Relaxed structures from a DFT study of one Na atom on free-standing pristine monolayer 1H-MoSe2

They can include metastable forms and reference structures, such as a clean host or a free molecule. Learned potentials proposed many of the starting structures, and made any amorphous part.

A slab (Mo27NaSe54, net moment 1 μB), relaxed in r2SCAN+rVV10:
82
Lattice="14.8664 8.5831 0 -14.8664 8.5831 0 0 0 17" pbc="T T F"
Se -3.311 3.818 5.8
Se -0.001 3.818 5.82
Se 3.31 3.817 5.8
Se 6.61 3.815 5.798
Se -8.262 6.676 5.796
Se -4.96 6.676 5.798
Se -1.657 6.675 5.799
Se 1.655 6.675 5.799
Se 4.958 6.676 5.797
Se 8.26 6.675 5.796
Se -13.211 9.533 5.82
Se -9.909 9.539 5.799
Se -6.608 9.536 5.793
Se -3.305 9.536 5.793
Se -0.001 9.533 5.796
Se 3.303 9.535 5.793
Se 6.607 9.536 5.793
Se 9.907 9.538 5.799
Se 13.21 9.533 5.82
Se -4.956 12.396 5.793
Se -1.653 12.393 5.798
Se 1.651 12.393 5.797
Se 4.954 12.396 5.793
Se 8.255 12.398 5.798
Se -0.001 15.249 5.799
Se -3.303 15.254 5.799
Se 3.301 15.254 5.799
Mo 4.955 10.489 7.45
Mo -3.324 1.921 7.461
Mo 0 1.906 7.467
Mo 3.322 1.92 7.461
Mo -4.962 4.77 7.458
Mo -1.675 4.777 7.461
Mo 1.674 4.777 7.461
Mo 4.96 4.77 7.458
Mo -9.911 7.629 7.455
Mo -6.61 7.631 7.452
Mo -3.307 7.633 7.453
Mo -0.001 7.628 7.455
Mo 3.306 7.633 7.453
Mo 6.609 7.631 7.452
Mo 9.911 7.627 7.455
Mo -8.255 10.489 7.453
Mo -4.956 10.489 7.45
Mo -1.654 10.486 7.452
Mo 1.652 10.486 7.452
Mo 8.253 10.489 7.453
Mo -3.307 13.346 7.453
Mo -0.001 13.344 7.458
Mo 3.306 13.345 7.453
Mo -6.605 13.351 7.452
Mo 6.603 13.351 7.452
Mo -1.65 16.187 7.461
Mo 1.648 16.187 7.461
Se -3.32 3.822 9.119
Se -0.001 3.845 9.103
Se 3.318 3.822 9.119
Se -8.259 6.674 9.108
Se -4.962 6.682 9.109
Se -1.66 6.687 9.111
Se 1.659 6.687 9.111
Se 4.96 6.682 9.109
Se 8.257 6.674 9.108
Se -13.188 9.52 9.103
Se -9.897 9.536 9.112
Se -6.605 9.536 9.108
Se -3.306 9.538 9.108
Se -0.001 9.537 9.108
Se 3.305 9.538 9.108
Se 6.603 9.536 9.108
Se 9.895 9.536 9.111
Se 13.187 9.52 9.103
Se -8.251 12.397 9.109
Se -4.958 12.394 9.108
Se -1.656 12.388 9.109
Se 1.655 12.388 9.109
Se 4.956 12.394 9.108
Se 8.249 12.397 9.109
Se -3.311 15.245 9.112
Se -0.001 15.24 9.119
Se 3.31 15.245 9.111
Na -0.001 1.906 11.207

A slab (Mo27NaSe54, net moment 1 μB), relaxed in r2SCAN+rVV10:
82
Lattice="14.8664 8.5831 0 -14.8664 8.5831 0 0 0 17" pbc="T T F"
Se 1.626 0.94 5.821
Se -3.327 3.806 5.802
Se -0.028 3.808 5.804
Se 3.283 3.809 5.824
Se 6.592 3.809 5.803
Se -8.282 6.661 5.8
Se -4.978 6.665 5.799
Se -1.675 6.666 5.802
Se 1.627 6.664 5.805
Se 4.938 6.664 5.804
Se 8.24 6.666 5.801
Se 11.542 6.666 5.797
Se -9.929 9.524 5.821
Se -6.626 9.529 5.801
Se -3.325 9.525 5.796
Se -0.022 9.524 5.796
Se 3.283 9.522 5.799
Se 6.586 9.525 5.796
Se 9.889 9.526 5.796
Se 13.191 9.529 5.801
Se -4.974 12.388 5.799
Se -1.674 12.385 5.794
Se 1.63 12.382 5.798
Se 4.934 12.382 5.798
Se 8.239 12.386 5.795
Se -0.021 15.243 5.799
Se 3.283 15.239 5.799
Mo -0.041 1.909 7.464
Mo 3.281 1.895 7.469
Mo -4.98 4.758 7.455
Mo -1.677 4.76 7.463
Mo 1.609 4.765 7.466
Mo 4.956 4.767 7.467
Mo 8.243 4.76 7.46
Mo -9.935 7.594 7.461
Mo -6.629 7.617 7.456
Mo -3.327 7.621 7.455
Mo -0.024 7.623 7.458
Mo 3.284 7.618 7.459
Mo 6.588 7.623 7.457
Mo 9.892 7.621 7.454
Mo 13.193 7.619 7.455
Mo -8.261 10.494 7.463
Mo -4.971 10.479 7.455
Mo -1.673 10.479 7.452
Mo 1.629 10.475 7.454
Mo 4.935 10.476 7.454
Mo 8.238 10.479 7.453
Mo 11.536 10.479 7.456
Mo -3.321 13.341 7.453
Mo -0.024 13.335 7.453
Mo 3.282 13.334 7.458
Mo 6.589 13.335 7.454
Mo 1.633 16.176 7.461
Se 1.603 0.924 9.104
Se -3.334 3.804 9.113
Se -0.036 3.81 9.124
Se 3.283 3.832 9.108
Se 6.602 3.811 9.122
Se -8.274 6.651 9.112
Se -4.976 6.664 9.111
Se -1.678 6.672 9.114
Se 1.623 6.676 9.116
Se 4.942 6.677 9.117
Se 8.244 6.672 9.112
Se 11.541 6.664 9.109
Se -9.906 9.509 9.104
Se -6.613 9.526 9.112
Se -3.322 9.527 9.111
Se -0.023 9.529 9.112
Se 3.283 9.528 9.111
Se 6.588 9.529 9.111
Se 9.886 9.525 9.111
Se 13.179 9.524 9.114
Se -4.966 12.387 9.111
Se -1.674 12.384 9.11
Se 1.626 12.379 9.11
Se 4.938 12.379 9.11
Se 8.239 12.384 9.11
Se -0.029 15.234 9.112
Se 3.282 15.23 9.119
Na -11.585 10.469 11.206

A slab (Mo27NaSe54, net moment 1 μB), relaxed in r2SCAN+rVV10:
82
Lattice="14.8664 8.5831 0 -14.8664 8.5831 0 0 0 17" pbc="T T F"
Se 0 4.014 6.731
Se -11.394 6.578 6.733
Se 11.389 6.575 6.731
Se -6.585 3.801 6.841
Se -3.303 3.844 6.844
Se 3.302 3.847 6.844
Se 6.583 3.802 6.842
Se -8.203 6.654 6.839
Se -4.942 6.681 6.832
Se -1.663 6.737 6.84
Se 1.662 6.739 6.839
Se 4.94 6.683 6.832
Se 8.2 6.654 6.84
Se -9.887 9.521 6.844
Se -6.612 9.52 6.832
Se -3.318 9.546 6.832
Se 3.316 9.548 6.832
Se 6.609 9.521 6.832
Se 9.885 9.52 6.845
Se -0.002 9.564 6.841
Se -5.006 12.357 6.84
Se -1.681 12.383 6.844
Se 1.677 12.384 6.844
Se 5.002 12.359 6.839
Se -1.718 0.991 6.866
Se 1.72 0.995 6.864
Se -0.002 15.178 6.864
Na 0 0 8.499
Mo -3.372 1.946 8.5
Mo 3.369 1.947 8.499
Mo 0.002 2.341 8.5
Mo -8.225 4.748 8.499
Mo 8.222 4.747 8.5
Mo -4.944 4.786 8.5
Mo -1.638 4.837 8.5
Mo 1.637 4.842 8.5
Mo 4.943 4.788 8.5
Mo -12.846 7.417 8.499
Mo -9.859 7.582 8.499
Mo -6.579 7.623 8.499
Mo 6.577 7.625 8.5
Mo 9.858 7.582 8.5
Mo -3.316 7.657 8.499
Mo -0.001 7.671 8.499
Mo 3.313 7.659 8.499
Mo -8.251 10.471 8.5
Mo -4.977 10.466 8.5
Mo -1.675 10.491 8.499
Mo 1.672 10.492 8.499
Mo 4.974 10.468 8.499
Mo 8.249 10.471 8.5
Mo -3.375 13.327 8.5
Mo -0.002 13.273 8.499
Mo 3.37 13.329 8.499
Mo -2.027 15.993 8.5
Se -1.717 0.991 10.133
Se 1.72 0.995 10.135
Se -0.002 15.178 10.134
Se -6.585 3.801 10.158
Se -3.303 3.844 10.155
Se 3.302 3.847 10.155
Se 6.583 3.801 10.158
Se -8.203 6.654 10.16
Se -4.941 6.681 10.167
Se -1.663 6.737 10.159
Se 1.662 6.739 10.16
Se 4.939 6.683 10.167
Se 8.2 6.654 10.16
Se -9.887 9.521 10.155
Se -6.612 9.52 10.167
Se -3.318 9.546 10.167
Se 3.316 9.548 10.167
Se 6.609 9.521 10.167
Se 9.885 9.521 10.155
Se -0.001 9.564 10.157
Se -5.006 12.357 10.161
Se -1.681 12.382 10.155
Se 1.677 12.384 10.154
Se 5.002 12.359 10.159
Se 0 4.014 10.269
Se -11.394 6.578 10.266
Se 11.39 6.575 10.269

A slab (Mo27NaSe54, net moment 1 μB), relaxed in r2SCAN+rVV10:
82
Lattice="14.8664 8.5831 0 -14.8664 8.5831 0 0 0 17" pbc="T T F"
Na -13.222 7.637 5.79
Se -1.676 0.967 7.883
Se 1.643 0.989 7.9
Se -6.615 3.819 7.895
Se -3.317 3.827 7.894
Se -0.016 3.832 7.892
Se 3.302 3.832 7.892
Se 6.603 3.827 7.894
Se -11.544 6.664 7.899
Se -8.253 6.681 7.892
Se -4.961 6.681 7.895
Se -1.662 6.683 7.895
Se 1.643 6.682 7.895
Se 4.948 6.683 7.895
Se 8.247 6.681 7.895
Se 11.54 6.681 7.891
Se -9.905 9.55 7.884
Se -6.607 9.542 7.894
Se -3.314 9.538 7.895
Se -0.013 9.533 7.894
Se 3.299 9.533 7.894
Se 6.6 9.538 7.895
Se 9.893 9.542 7.894
Se -4.965 12.402 7.895
Se -1.668 12.39 7.892
Se 1.643 12.385 7.884
Se 4.954 12.39 7.892
Se -0.036 15.248 7.9
Mo -3.317 1.915 9.545
Mo -0.032 1.921 9.542
Mo 3.316 1.921 9.542
Mo -8.269 4.773 9.548
Mo 1.643 4.773 9.549
Mo -13.222 7.634 9.535
Mo -9.901 7.648 9.542
Mo 13.186 7.649 9.542
Mo -8.263 10.498 9.545
Mo 1.643 10.489 9.545
Mo -0.006 13.332 9.542
Mo 3.292 13.332 9.542
Mo -3.313 13.356 9.548
Mo -4.967 4.776 9.551
Mo -1.663 4.778 9.55
Mo 4.949 4.778 9.55
Mo 8.252 4.776 9.551
Mo -6.611 7.634 9.55
Mo -3.312 7.634 9.553
Mo -0.01 7.631 9.552
Mo 3.296 7.631 9.552
Mo 6.599 7.634 9.553
Mo 9.897 7.634 9.55
Mo -4.961 10.496 9.551
Mo -1.664 10.491 9.55
Mo 4.95 10.491 9.55
Mo 8.247 10.496 9.551
Se -1.668 0.962 11.204
Se 1.642 0.963 11.183
Se -6.618 3.82 11.207
Se -3.315 3.821 11.205
Se -0.013 3.819 11.204
Se 3.298 3.819 11.204
Se 6.601 3.821 11.205
Se -11.568 6.678 11.184
Se -8.266 6.684 11.204
Se -4.964 6.68 11.21
Se -1.661 6.68 11.21
Se 1.643 6.678 11.207
Se 4.947 6.68 11.21
Se 8.25 6.68 11.21
Se 11.552 6.684 11.204
Se -9.913 9.545 11.203
Se -6.613 9.543 11.205
Se -3.312 9.541 11.21
Se -0.009 9.538 11.205
Se 3.295 9.538 11.206
Se 6.598 9.541 11.21
Se 9.899 9.543 11.205
Se -4.963 12.404 11.207
Se -1.659 12.399 11.204
Se 1.643 12.395 11.203
Se 4.945 12.399 11.204
Se -0.013 15.262 11.183

A slab (Mo27NaSe54, net moment 1 μB), relaxed in r2SCAN+rVV10:
82
Lattice="14.8664 8.5831 0 -14.8664 8.5831 0 0 0 17" pbc="T T F"
Se -1.66 0.958 5.8
Se 1.658 0.956 5.797
Se -6.612 3.818 5.783
Se -3.312 3.816 5.784
Se -0.001 3.817 5.786
Se 3.308 3.819 5.785
Se 6.611 3.816 5.782
Se -11.563 6.675 5.788
Se -8.262 6.677 5.783
Se -4.958 6.677 5.78
Se -1.654 6.674 5.782
Se 1.653 6.673 5.781
Se 4.958 6.677 5.78
Se 8.259 6.679 5.783
Se 11.559 6.673 5.787
Se -9.906 9.54 5.785
Se -6.607 9.539 5.78
Se -3.304 9.533 5.78
Se 0 9.532 5.781
Se 3.303 9.535 5.779
Se 6.604 9.538 5.78
Se 9.905 9.541 5.784
Se -4.953 12.397 5.782
Se -1.654 12.391 5.784
Se 1.65 12.39 5.786
Se 4.953 12.398 5.783
Se 0.001 15.25 5.799
Mo -3.327 1.919 7.446
Mo 0.002 1.92 7.444
Mo 3.32 1.918 7.446
Mo -8.262 4.77 7.439
Mo -4.961 4.773 7.439
Mo -1.658 4.768 7.441
Mo 1.653 4.771 7.441
Mo 4.961 4.773 7.439
Mo 8.262 4.768 7.438
Mo -13.205 7.624 7.446
Mo -9.91 7.629 7.442
Mo -6.608 7.632 7.437
Mo -3.307 7.628 7.436
Mo 0.001 7.627 7.437
Mo 3.305 7.628 7.437
Mo 6.606 7.632 7.437
Mo 9.906 7.635 7.442
Mo -8.253 10.493 7.439
Mo -4.955 10.489 7.437
Mo -1.653 10.482 7.439
Mo 1.653 10.482 7.439
Mo 4.953 10.489 7.437
Mo 8.253 10.493 7.44
Mo -3.304 13.345 7.441
Mo -0.003 13.328 7.447
Mo 3.303 13.348 7.443
Mo -1.661 16.205 7.445
Se -1.671 0.965 9.084
Se 1.669 0.963 9.088
Se -6.614 3.819 9.094
Se -3.316 3.826 9.098
Se -0.001 3.827 9.097
Se 3.312 3.828 9.097
Se 6.612 3.817 9.094
Se -11.554 6.67 9.099
Se -8.256 6.676 9.095
Se -4.958 6.68 9.094
Se -1.655 6.678 9.093
Se 1.654 6.678 9.094
Se 4.958 6.68 9.094
Se 8.254 6.677 9.094
Se 11.551 6.669 9.097
Se -9.895 9.539 9.097
Se -6.604 9.538 9.094
Se -3.307 9.531 9.094
Se 0 9.53 9.095
Se 3.304 9.532 9.095
Se 6.601 9.537 9.095
Se 9.894 9.54 9.1
Se -4.956 12.394 9.095
Se -1.66 12.381 9.098
Se 1.656 12.381 9.098
Se 4.957 12.394 9.094
Se 0 15.236 9.088
Na 14.857 8.585 11.221
